Relaxed structures: amorphous SiO2/HfO2 with an oxide layer of 50% Lu and 50% Zr

Each slab has the added oxide between SiO2 below and HfO2 above. Learned potentials melted, quenched and relaxed it. DFT then relaxed only its middle, for up to 12 steps.

A slab (Hf24Lu4O110Si24Zr4), relaxed in r2SCAN:
166
Lattice="10.5 0 0 0 10.5 0 0 0 29" pbc="T T F"
O 6.755 5.609 5.244
O 3.919 6.022 5.234
O 10.026 8.776 5.25
O 9.316 6.219 5.251
O 8.464 3.611 5.418
O 1.366 6.71 5.416
O 8.96 0.891 5.633
Si 8.218 5.173 5.817
Si 10.4 7.28 5.818
O 2.693 2.35 5.931
Si 5.292 5.45 5.917
O 5.055 3.831 5.985
O 0.951 0.298 6.098
Si 9.948 10.167 6.1
Si 8.991 2.382 6.337
Si 2.692 6.386 6.268
O 4.995 1.237 6.625
Si 4.161 2.634 6.602
O 0.071 2.704 6.609
Si 1.38 1.749 6.696
O 3.12 7.67 7.162
O 5.299 9.043 7.236
O 5.401 6.365 7.284
O 2.547 5.173 7.361
O 8.339 5.241 7.436
O 10.437 7.407 7.449
O 9.418 9.768 7.598
O 8.08 2.36 7.691
Si 5.199 0.071 7.751
Si 4.609 7.704 7.819
O 3.86 3.095 8.124
O 1.715 1.569 8.259
Si 9.597 8.398 8.448
O 6.625 0.3 8.459
O 3.906 0.121 8.729
Si 3.162 4.442 8.689
O 8.208 7.57 8.718
Si 8.342 5.941 8.877
Si 7.344 1.679 8.955
Si 2.72 1.048 9.415
O 4.892 7.588 9.434
O 6.226 2.656 9.476
O 1.77 4.365 9.552
O 4.308 5.075 9.639
O 9.627 5.402 9.694
O 10.402 8.5 9.829
O 6.975 5.755 9.875
Si 5.385 6.161 10.103
O 8.38 1.252 10.16
O 1.833 10.491 10.263
O 3.264 2.123 10.453
Si 0.561 4.957 10.456
O 1.14 6.412 11.003
Lu 5.181 2.375 11.221
Si 0.371 7.82 11.223
O 6.319 0.403 11.638
Si 7.938 0.731 11.64
O 0.104 3.944 11.605
O 5.228 6.467 11.7
O 8.742 9.853 11.937
Si 1.761 10.437 11.867
O 6.492 3.839 12
O 9.546 7.377 12.098
O 1.22 8.894 12.085
Lu 5.395 8.969 12.341
Lu 7.574 5.551 12.43
O 3.365 10.457 12.411
O 0.897 1.086 12.573
O 7.166 7.875 12.696
O 8.303 1.793 12.817
Si 8.634 8.536 12.863
Zr 10.28 2.674 13.21
O 3.281 5.291 13.235
Si 4.676 6.05 13.293
O 4.771 2.07 13.522
Si 4.034 0.685 13.828
O 8.63 4.256 13.796
O 4.412 7.582 13.812
Lu 6.731 3.088 14.029
O 5.962 5.355 13.964
O 5.103 9.982 14.16
O 0.727 3.975 14.408
O 9.073 8.732 14.364
Hf 1.747 5.708 14.528
O 1.696 7.801 14.718
O 2.903 0.364 14.916
Hf 3.301 8.87 15.107
O 9.983 1.919 15.197
O 10.322 6.19 15.188
Zr 9.342 4.416 15.799
Zr 10.147 8.054 15.921
O 7.525 3.09 16.032
O 0.584 9.926 16.024
Si 10.038 0.697 16.242
O 2.655 5.628 16.189
O 8.043 5.775 16.337
O 8.561 0.098 16.544
O 3.378 8.893 17.006
O 0.112 4.749 17.545
O 8.776 8.12 17.503
O 5.836 0.926 17.703
O 0.261 1.128 17.674
O 0.861 7.805 17.747
O 5.732 4.718 17.775
Hf 6.792 2.842 17.86
O 6.203 8.121 17.887
Hf 1.898 5.824 18.002
Hf 7.243 6.269 18.045
Hf 7.379 9.922 18.04
Zr 1.996 10.121 17.992
O 3.01 1.257 18.18
O 8.085 4.182 18.628
O 8.059 1.529 18.773
O 2.758 4.223 18.797
O 3.511 6.635 18.948
Hf 4.576 0.919 19.311
Hf 9.949 8.026 19.26
Hf 4.739 8.143 19.328
Hf 9.822 1.034 19.447
Hf 9.829 4.626 19.413
Hf 4.52 4.753 19.371
O 8.676 6.452 19.468
O 3.415 9.656 19.5
O 8.719 9.692 19.502
O 5.477 2.828 19.685
O 0.716 9.866 19.718
O 0.69 6.236 19.828
O 5.97 9.878 19.827
O 0.195 2.837 19.894
O 5.891 6.364 19.873
O 4.682 1.081 21.502
O 9.932 1.087 21.5
O 4.686 4.582 21.502
O 9.936 4.588 21.501
O 4.688 8.087 21.505
O 9.939 8.08 21.503
O 1.957 1.081 21.695
O 7.207 1.083 21.699
O 1.961 4.582 21.698
O 7.211 4.583 21.696
O 1.966 8.081 21.696
O 7.213 8.08 21.698
Hf 0.843 2.832 21.983
Hf 6.093 2.833 21.986
Hf 0.845 6.333 21.986
Hf 6.097 6.332 21.986
Hf 0.846 9.83 21.982
Hf 6.094 9.831 21.987
Hf 3.428 1.08 23.084
Hf 8.678 1.082 23.084
Hf 3.428 4.579 23.086
Hf 8.68 4.582 23.085
Hf 3.432 8.081 23.087
Hf 8.682 8.081 23.086
O 2.279 2.829 23.512
O 4.72 2.831 23.454
O 7.53 2.834 23.513
O 9.97 2.834 23.452
O 2.282 6.332 23.516
O 4.723 6.329 23.455
O 7.533 6.331 23.515
O 9.974 6.332 23.458
O 2.281 9.83 23.512
O 4.723 9.833 23.46
O 7.532 9.83 23.513
O 9.972 9.834 23.45

A slab (Hf24Lu4O110Si24Zr4), relaxed in r2SCAN:
166
Lattice="10.5 0 0 0 10.5 0 0 0 29" pbc="T T F"
O 9.346 1.275 5.334
O 10.116 6.56 5.319
O 10.09 9.16 5.25
O 9.196 4.045 5.466
O 2.081 8.043 5.559
Si 0.441 7.893 5.831
O 7.469 5.895 6
Si 9.2 10.285 6.026
Si 9.087 5.543 6.111
O 4.703 9.292 6.15
O 7.614 9.796 6.122
O 5.853 1.203 6.316
Si 9.341 2.633 6.255
O 4.55 5.86 6.307
Si 3.198 8.731 6.632
Si 6.062 10.117 6.661
O 5.995 3.833 6.777
Si 6.083 5.442 6.773
O 8.076 2.392 7.235
O 0.166 2.857 7.157
O 2.293 9.936 7.226
Si 6.465 2.39 7.259
O 10.027 10.475 7.431
Si 3.392 6.002 7.508
O 0.282 7.858 7.473
O 1.754 5.787 7.574
O 9.614 5.577 7.688
O 3.493 7.612 7.784
Si 1.002 10.329 8.126
O 6.267 6.156 8.216
Si 0.398 6.431 8.283
O 6.15 9.936 8.278
O 3.85 4.76 8.477
O 1.461 1.271 8.707
Si 0.568 2.601 8.699
O 6.029 2.026 8.777
O 1.577 3.776 9.222
Si 5.765 0.543 9.323
O 0.956 9.423 9.475
O 4.205 0.422 9.712
O 9.877 2.789 9.773
Si 3.016 4.187 9.788
Si 6.597 6.195 9.834
O 0.433 6.384 9.879
O 8.136 5.923 10.126
O 5.993 7.607 10.541
O 6.677 0.188 10.557
O 3.529 2.832 10.602
O 5.798 5.053 10.782
O 2.788 5.507 10.754
Si 3.603 1.234 10.964
Lu 9.488 4.52 10.972
Si 1.268 9.51 11.059
Si 1.508 6.44 11.156
O 2.288 0.361 11.367
O 1.85 8.001 11.419
O 0.07 9.941 12
Si 6.326 0.36 12.095
Si 5.813 7.862 12.143
O 4.754 1.079 12.215
O 0.618 5.631 12.245
Si 6.343 4.984 12.329
O 7.854 4.365 12.403
O 7.406 1.42 12.563
O 6.377 9.33 12.665
O 4.3 7.931 12.796
O 6.464 6.547 12.857
Lu 0.268 1.186 12.995
O 9.94 3.222 12.979
O 2.421 3.351 13.321
O 5.623 3.942 13.318
Zr 7.893 2.831 13.857
Zr 0.905 4.303 14.022
O 1.924 0.775 14.173
Lu 4.178 2.576 14.151
Si 3.929 8.027 14.36
O 9.217 1.173 14.529
O 2.368 8.186 14.811
O 6.316 1.755 14.858
O 2.176 5.652 15.043
O 4.58 6.727 15.147
O 4.433 9.462 15.052
O 10.157 5.735 15.332
O 7.998 4.073 15.626
O 0.614 3.15 15.684
O 0.376 9.27 15.73
Hf 2.399 10.223 15.655
Si 3.594 5.595 15.801
Zr 5.897 0.2 15.934
O 4.156 4.087 15.862
O 7.56 9.42 15.928
Hf 9.341 10.411 16.042
O 3.977 1.228 16.062
Lu 1.064 7.258 16.249
Si 8.99 5.164 16.272
O 1.548 0.882 17.206
O 8.586 6.479 17.168
O 3.15 6.272 17.264
O 9.217 1.502 17.452
O 6.131 1.551 17.587
Hf 0.624 2.677 17.555
O 9.449 4.205 17.642
O 2.568 9.056 17.589
Zr 4.277 2.879 17.698
O 5.86 6.93 17.81
O 5.709 9.456 17.776
O 2.36 3.69 17.897
O 5.99 4.062 17.852
O 9.238 9.349 17.889
Hf 7.536 8.181 17.999
Hf 7.667 2.888 18.082
Hf 4.171 8.02 18.232
O 0.706 6.46 18.423
O 3.959 1.319 19.01
Hf 2.157 0.069 19.124
Hf 2.347 5.3 19.192
Hf 9.473 5.63 19.23
Hf 9.423 0.25 19.322
Hf 5.821 0.322 19.314
Hf 5.906 5.53 19.283
O 0.57 1.47 19.376
O 7.641 1.492 19.546
O 7.755 6.774 19.521
O 4.177 4.138 19.621
O 4.022 6.635 19.635
O 7.738 4.207 19.66
O 0.567 4.293 19.747
O 7.456 9.426 19.696
O 0.599 9.45 19.766
O 4.097 9.404 19.756
O 2.35 0.087 21.372
O 5.862 0.082 21.377
O 9.362 0.087 21.374
O 2.345 5.335 21.369
O 5.861 5.332 21.371
O 9.35 5.337 21.372
O 2.351 2.811 21.563
O 5.854 2.806 21.561
O 9.351 2.81 21.565
O 2.356 8.062 21.559
O 5.859 8.059 21.564
O 9.357 8.06 21.569
Hf 0.6 3.93 21.853
Hf 4.102 3.925 21.85
Hf 7.603 3.929 21.855
Hf 0.607 9.182 21.856
Hf 4.107 9.178 21.856
Hf 7.609 9.177 21.858
Hf 2.353 6.595 22.949
Hf 2.351 1.345 22.954
Hf 5.855 1.344 22.956
Hf 9.354 1.344 22.956
Hf 5.856 6.591 22.953
Hf 9.355 6.592 22.957
O 0.607 0.053 23.33
O 4.104 0.053 23.323
O 7.61 0.054 23.327
O 0.6 5.303 23.325
O 4.103 5.302 23.315
O 7.604 5.302 23.329
O 0.601 2.496 23.383
O 4.103 2.494 23.381
O 7.6 2.495 23.384
O 0.609 7.745 23.383
O 4.104 7.742 23.381
O 7.604 7.744 23.386

A slab (Hf24Lu4O110Si24Zr4), relaxed in r2SCAN:
166
Lattice="10.5 0 0 0 10.5 0 0 0 29" pbc="T T F"
O 8.869 8.301 5.329
O 10.175 5.834 5.45
O 0.759 0.532 5.586
O 0.396 3.266 5.632
O 6.502 7.397 5.576
O 6.655 10.052 5.579
O 6.299 2.237 5.715
O 8.28 4 5.73
O 0.887 8.255 5.891
Si 10.03 7.358 6.017
Si 7.415 8.677 5.973
Si 9.808 4.388 6.125
O 5.803 4.938 6.128
Si 6.811 3.659 6.322
Si 0.844 1.93 6.437
Si 6.358 0.833 6.56
Si 0.954 9.727 6.572
Si 6.037 6.415 6.771
O 2.39 1.992 7
O 2.43 9.941 7.24
O 4.859 0.7 7.276
O 4.779 7.23 7.413
O 7.738 0.859 7.459
O 10.222 1.77 7.636
O 9.678 7.114 7.58
O 7.6 8.695 7.615
O 10.159 9.803 7.594
Si 3.263 0.778 7.71
O 9.866 4.404 7.739
O 6.827 3.411 7.918
O 7.197 6.24 7.93
Si 9.21 0.554 8.106
Si 8.287 7.394 8.348
O 2.878 5.903 8.48
O 4.265 3.652 8.737
Si 3.914 7.117 8.756
O 1.556 3.768 8.976
Si 5.746 4.331 9.014
Si 10.484 4.078 9.173
O 3.208 0.931 9.343
Si 2.952 4.504 9.352
O 5.065 5.994 9.483
O 3.366 8.423 9.454
O 9.166 0.006 9.679
O 8.642 7.861 9.844
O 0.72 8.663 9.914
O 9.84 2.835 10.033
O 10.164 5.352 10.151
Si 9.667 9.063 10.314
O 6.619 4.235 10.355
Si 2.181 8.578 10.589
Si 2.801 1 10.907
O 3.082 4.658 10.929
O 1.478 1.843 11.169
O 2.453 9.967 11.402
Si 0.025 2.458 11.467
Si 6.807 5.17 11.698
O 6.238 6.657 11.74
O 2.542 7.525 11.733
Si 9.882 5.184 11.75
O 9.667 9.036 11.931
O 3.948 1.445 11.963
Lu 4.179 6.063 12.023
O 8.33 4.939 12.128
O 9.65 1.445 12.325
O 0.2 3.875 12.272
O 10.316 6.519 12.489
O 5.781 4.439 12.788
Si 9.878 7.945 13.13
O 4.782 9.878 13.422
Si 4.107 0.884 13.507
O 7.852 0.019 13.575
Lu 2.746 8.777 13.655
Si 8.904 1.227 13.763
O 3.965 7.005 13.924
O 8.474 7.794 13.955
O 0.701 8.239 14.03
O 8.077 2.58 14.115
O 2.654 0.587 14.211
Zr 6.609 9.123 14.19
O 4.929 1.934 14.383
Zr 6.315 3.332 14.36
O 10.016 1.003 14.91
O 6.315 7.284 15.335
Lu 1.296 1.506 15.672
O 6.282 4.51 15.871
O 9.767 5.501 15.91
Hf 4.348 6.885 15.902
O 2.876 8.388 15.859
O 6.383 9.879 15.89
O 2.821 5.515 16.034
Lu 1.028 6.946 15.959
Zr 8.27 6.897 15.951
O 9.759 8.22 16.198
O 1.162 3.118 17.16
O 1.204 0.329 17.441
O 8.09 3.148 17.638
O 4.506 3.158 17.644
O 4.663 8.237 17.6
O 7.843 8.214 17.647
O 4.476 0.295 17.735
O 4.698 5.702 17.698
O 7.975 5.676 17.71
O 8.134 0.265 17.779
Hf 2.834 4.383 17.842
Hf 9.769 4.385 17.822
O 1.018 5.637 17.841
O 1.134 8.3 17.795
Hf 6.303 4.229 17.924
Hf 2.9 9.403 17.943
Zr 9.71 9.378 17.882
Hf 6.292 9.625 17.922
Hf 1.087 1.595 19.17
Hf 4.52 1.705 19.182
Hf 8.124 1.704 19.172
O 9.957 2.799 19.22
O 2.708 2.788 19.32
Hf 1.071 6.947 19.331
Hf 4.642 6.94 19.307
Hf 7.967 6.931 19.315
O 6.313 2.755 19.373
O 9.734 8.028 19.406
O 2.906 8.043 19.469
O 2.739 0.211 19.636
O 9.933 0.248 19.63
O 6.303 0.298 19.636
O 2.856 5.499 19.626
O 9.738 5.481 19.639
O 6.287 8.108 19.555
O 6.319 5.492 19.686
O 1.06 1.386 21.336
O 4.563 1.382 21.335
O 8.068 1.385 21.339
O 1.063 6.637 21.348
O 4.565 6.632 21.344
O 8.071 6.634 21.343
O 1.067 4.11 21.543
O 4.563 4.106 21.533
O 8.068 4.108 21.538
O 1.067 9.357 21.535
O 4.568 9.355 21.529
O 8.072 9.357 21.533
Hf 2.816 5.224 21.831
Hf 6.316 5.223 21.824
Hf 9.817 5.226 21.832
Hf 2.818 10.472 21.815
Hf 6.319 10.473 21.819
Hf 9.819 10.476 21.821
Hf 1.065 2.634 22.925
Hf 4.564 2.634 22.921
Hf 8.066 2.637 22.925
Hf 1.068 7.89 22.93
Hf 4.569 7.888 22.925
Hf 8.07 7.888 22.926
O 2.813 1.341 23.286
O 6.315 1.341 23.291
O 9.815 1.344 23.296
O 6.312 3.783 23.348
O 2.818 6.595 23.302
O 6.321 6.593 23.296
O 9.817 6.596 23.305
O 2.821 9.038 23.349
O 6.319 9.035 23.347
O 2.817 3.783 23.358
O 9.815 3.785 23.358
O 9.819 9.04 23.353

A slab (Hf24Lu4O110Si24Zr4), relaxed in r2SCAN:
166
Lattice="10.5 0 0 0 10.5 0 0 0 29" pbc="T T F"
O 4.819 0.511 5.186
O 2.461 5.691 5.35
O 5.513 8.206 5.338
O 10.147 10.12 5.426
O 2.208 0.648 5.514
O 3.628 3.132 5.54
O 5.112 5.533 5.527
O 7.657 6.452 5.491
O 1.726 8.403 5.453
O 7.354 10.024 5.454
O 10.402 6.494 5.72
Si 5.764 9.775 5.782
Si 3.611 1.467 5.863
Si 6.106 6.777 5.93
Si 1.202 9.896 5.933
Si 3.704 4.766 5.953
Si 1.471 6.856 5.988
Si 8.765 9.824 6.271
Si 8.962 6.721 6.462
O 8.879 8.307 6.867
O 5.441 9.821 7.389
O 8.666 0.412 7.461
O 3.866 1.414 7.463
O 6.324 6.992 7.535
O 1.096 9.805 7.537
O 8.414 3.063 7.608
O 3.632 4.993 7.573
O 1.766 6.825 7.597
O 8.94 5.704 7.742
Si 5.03 0.634 8.28
O 6.371 1.542 8.33
Si 7.987 1.631 8.257
Si 3.048 6.274 8.418
Si 8.961 4.293 8.538
O 4.09 7.516 8.616
O 1.376 1.574 8.849
O 0.04 3.918 8.899
Si 5.7 7.455 8.929
Si 1.159 10.476 8.973
O 4.447 0.524 9.744
O 7.809 4.307 9.718
O 10.239 10.316 9.716
Si 0.946 2.835 9.79
O 6.089 8.724 9.789
O 8.317 1.504 9.851
O 5.973 6.196 9.866
O 2.924 5.712 9.95
O 2.119 9.56 9.969
O 2.322 3.335 10.446
Si 6.497 4.869 10.54
Si 9.514 0.874 10.687
O 5.036 4.074 10.715
Si 3.419 4.463 10.897
Lu 4.476 9.397 10.886
O 10.488 2.174 10.993
O 0.095 8.218 11.297
Si 1.537 8.948 11.4
O 7.242 5.324 11.923
O 8.039 7.932 11.913
O 2.774 8.003 11.851
O 9.126 10.445 11.988
Si 9.355 8.798 12.194
O 1.404 10.171 12.429
O 3.119 4.728 12.487
Si 7.203 6.75 12.69
O 5.664 7.198 12.783
O 10.444 5.469 12.979
O 4.602 9.7 13.019
O 7.745 3.076 13.428
Zr 3.948 7.749 13.542
Zr 9.601 3.77 13.568
O 5.263 4.174 13.683
O 9.828 8.654 13.754
O 0.267 2.225 13.887
Si 3.727 4.523 14.024
Zr 0.536 0.328 14.119
O 7.928 6.587 14.133
O 5.623 1.719 14.316
Si 6.366 3.138 14.298
Hf 10.195 6.685 14.528
O 3.639 6.015 14.706
Zr 4.643 0.102 14.918
O 2.251 0.56 15.063
O 3.027 3.469 15.064
O 9.485 4.773 15.29
O 3.866 8.652 15.265
O 9.534 0.166 15.53
O 1.227 7.263 15.587
O 6.745 3.857 15.711
O 6.196 10.105 16.039
Hf 7.659 5.554 16.07
Lu 7.945 8.929 16.121
O 6.444 7.168 16.331
Hf 2.554 2.046 16.431
O 9.231 7.138 16.357
Lu 3.226 7.189 16.693
O 4.147 0.971 16.793
Si 9.703 0.591 17.123
O 0.546 1.554 17.309
O 8.287 1.254 17.561
Hf 0.395 7.517 17.648
O 9.826 9.527 17.678
O 1.99 8.757 17.818
O 1.677 5.981 17.896
O 7.535 5.575 18.044
O 7.241 8.998 18.123
Hf 5.794 0.083 18.157
O 4.341 6.194 18.262
O 4.655 8.744 18.323
O 2.683 2.513 18.39
Hf 6.09 7.204 18.375
O 5.935 2.097 18.69
O 9.589 3.585 19.208
O 9.741 7.141 19.253
Hf 0.734 2.2 19.398
Hf 7.962 2.154 19.469
Hf 2.95 9.316 19.528
O 4.372 0.286 19.644
Hf 2.872 5.52 19.572
O 9.683 0.932 19.684
Hf 8.626 5.402 19.707
Lu 8.748 9.314 19.651
Hf 4.222 2.366 19.76
O 7.121 0.303 20.037
O 4.354 4.239 19.989
O 1.749 0.429 20.058
O 7.123 7.208 20.104
O 2.252 7.436 20.134
O 1.594 3.947 20.151
O 7.245 3.95 20.188
O 3.091 2.159 21.727
O 8.343 2.16 21.745
O 3.086 5.658 21.727
O 8.338 5.663 21.744
O 3.092 9.172 21.728
O 8.347 9.169 21.745
O 0.561 2.16 21.931
O 5.817 2.162 21.937
O 0.558 5.659 21.928
O 5.813 5.663 21.931
O 0.564 9.161 21.933
O 5.818 9.165 21.936
Hf 1.678 0.412 22.213
Hf 6.933 0.413 22.23
Hf 1.674 3.91 22.211
Hf 6.929 3.912 22.227
Hf 1.673 7.41 22.209
Hf 6.928 7.413 22.228
Hf 4.338 2.161 23.318
Hf 9.595 2.157 23.328
Hf 4.337 5.661 23.315
Hf 9.592 5.658 23.327
Hf 4.341 9.165 23.316
Hf 9.597 9.16 23.328
O 0.244 0.409 23.748
O 3.047 0.416 23.689
O 8.301 0.412 23.707
O 0.24 3.908 23.746
O 3.044 3.913 23.684
O 5.483 3.914 23.745
O 8.297 3.911 23.701
O 0.24 7.406 23.743
O 3.044 7.414 23.679
O 5.483 7.412 23.747
O 8.298 7.412 23.701
O 5.487 0.412 23.75

A slab (Hf24Lu4O110Si24Zr4), relaxed in r2SCAN:
166
Lattice="10.5 0 0 0 10.5 0 0 0 29" pbc="T T F"
O 3.666 2.724 5.23
O 3.032 5.545 5.153
O 1.016 7.548 5.187
O 10.329 9.98 5.378
O 8.821 7.913 5.454
O 4.324 0.111 5.614
O 6.169 8.656 5.578
O 1.853 0.997 5.761
O 6.963 6.157 5.818
Si 2.386 6.914 5.835
O 3.54 8.05 5.815
O 9.912 2.078 5.874
Si 3.625 4.202 5.919
Si 10.304 8.427 5.856
Si 3.38 1.358 6.081
Si 7.364 7.682 6.121
Si 0.332 0.782 6.197
Si 4.714 9.126 6.159
O 7.902 3.769 6.306
O 5.187 4.408 6.287
O 10.488 4.592 6.598
Si 9.413 3.357 6.742
Si 6.7 4.818 6.664
O 2.556 3.998 7.143
O 1.871 6.428 7.318
O 10.494 8.426 7.486
Si 1.29 4.928 7.554
O 3.558 1.579 7.688
O 7.48 7.823 7.721
O 0.295 0.471 7.8
O 4.841 9.188 7.76
O 9.469 2.91 8.302
O 6.757 5.049 8.275
Si 10.331 9.633 8.576
O 4.723 3.605 8.902
O 5.449 0.923 9.126
Si 4.24 2.049 9.067
O 0.973 4.816 9.093
Si 7.656 8.365 9.245
O 8.818 9.535 9.205
Si 4.983 9.878 9.209
Si 6.148 4.127 9.435
O 7.249 2.967 9.698
O 0.927 9.352 9.716
Si 8.85 3.026 9.788
O 6.312 9.116 9.872
O 3.551 9.826 9.977
O 8.021 7.213 10.357
O 3.535 2.086 10.486
O 9.284 4.441 10.452
Si 0.378 4.814 10.583
O 9.497 1.842 10.743
Si 2.072 9.905 10.733
O 5.797 4.756 10.874
O 1.423 0.828 11.234
O 1.06 3.488 11.263
O 0.621 6.148 11.372
Si 0.438 2.03 11.574
O 6.319 1.597 11.858
O 3.73 6.044 12.029
Si 7.838 7.164 12.011
O 2.204 8.999 12.019
Lu 4.657 2.684 12.129
Si 5.252 5.655 12.139
O 6.242 6.922 12.24
Zr 7.338 0.058 12.256
Lu 2.011 7.072 12.544
O 8.486 8.62 12.471
O 5.891 9.54 13.103
O 0.089 2.078 13.157
O 8.466 6.26 13.227
O 5.36 4.499 13.309
O 8.055 0.645 13.934
O 4.013 2.173 14.066
O 8.421 3.442 14.166
Si 9.991 3.042 14.32
O 0.779 7.271 14.294
Zr 9.261 7.999 14.414
O 0.471 4.269 14.739
Si 5.974 9.121 14.663
O 4.626 8.221 15.012
O 7.295 8.274 15.049
Lu 7.727 5.289 15.136
Lu 4.296 4.061 15.177
O 9.959 9.56 15.343
O 2.189 0.197 15.353
O 3.087 5.991 15.421
O 5.809 0.078 15.456
Zr 7.558 1.633 15.587
O 9.9 2.024 15.62
Zr 3.922 1.014 15.704
O 5.64 5.814 15.662
Hf 0.886 5.965 15.782
O 9.399 6.425 15.814
Si 4.429 6.87 15.896
O 5.794 2.762 16.137
Hf 0.459 0.402 16.177
O 2.992 2.727 16.481
O 8.098 3.491 16.669
O 7.989 0.601 17.245
O 1.316 7.174 17.434
O 4.192 7.397 17.434
O 3.87 10.31 17.607
O 0.846 4.623 17.688
O 4.459 4.802 17.845
O 7.525 5.494 17.769
O 1.031 9.882 17.826
Hf 6.377 3.769 17.999
Hf 9.555 3.546 18.055
Hf 2.636 8.613 18.087
O 0.029 1.843 18.178
Hf 2.967 3.468 18.335
O 4.851 2.449 18.708
O 7.833 2.656 19.064
Hf 7.887 0.668 19.22
Hf 0.826 6.15 19.27
Hf 0.905 0.57 19.442
Hf 4.291 0.684 19.363
O 2.485 1.886 19.437
Hf 4.527 6.258 19.366
O 9.657 7.219 19.352
Hf 7.821 6.428 19.463
O 6.111 7.428 19.51
O 2.68 7.301 19.594
O 9.67 4.659 19.76
O 2.577 4.782 19.835
O 6.128 10.384 19.753
O 6.117 4.82 19.862
O 2.629 9.882 19.858
O 9.564 10.274 19.868
O 0.856 0.717 21.507
O 4.363 0.719 21.502
O 7.866 0.713 21.511
O 0.852 5.965 21.508
O 4.362 5.964 21.504
O 7.858 5.963 21.507
O 0.856 3.44 21.696
O 4.359 3.443 21.697
O 7.857 3.436 21.696
O 0.861 8.692 21.699
O 4.364 8.694 21.687
O 7.866 8.689 21.699
Hf 2.607 4.56 21.989
Hf 6.11 4.561 21.991
Hf 9.606 4.559 21.989
Hf 2.613 9.812 21.985
Hf 6.117 9.812 21.985
Hf 9.613 9.812 21.996
Hf 0.859 1.976 23.088
Hf 4.361 1.977 23.086
Hf 7.859 1.975 23.092
Hf 0.857 7.226 23.088
Hf 4.36 7.229 23.081
Hf 7.859 7.224 23.089
O 2.615 0.688 23.453
O 6.111 0.688 23.455
O 9.614 0.687 23.468
O 2.608 3.128 23.516
O 6.108 3.129 23.52
O 9.607 3.127 23.517
O 2.608 5.94 23.453
O 6.111 5.938 23.459
O 9.607 5.935 23.459
O 2.614 8.379 23.51
O 6.108 8.38 23.511
O 9.61 8.377 23.524
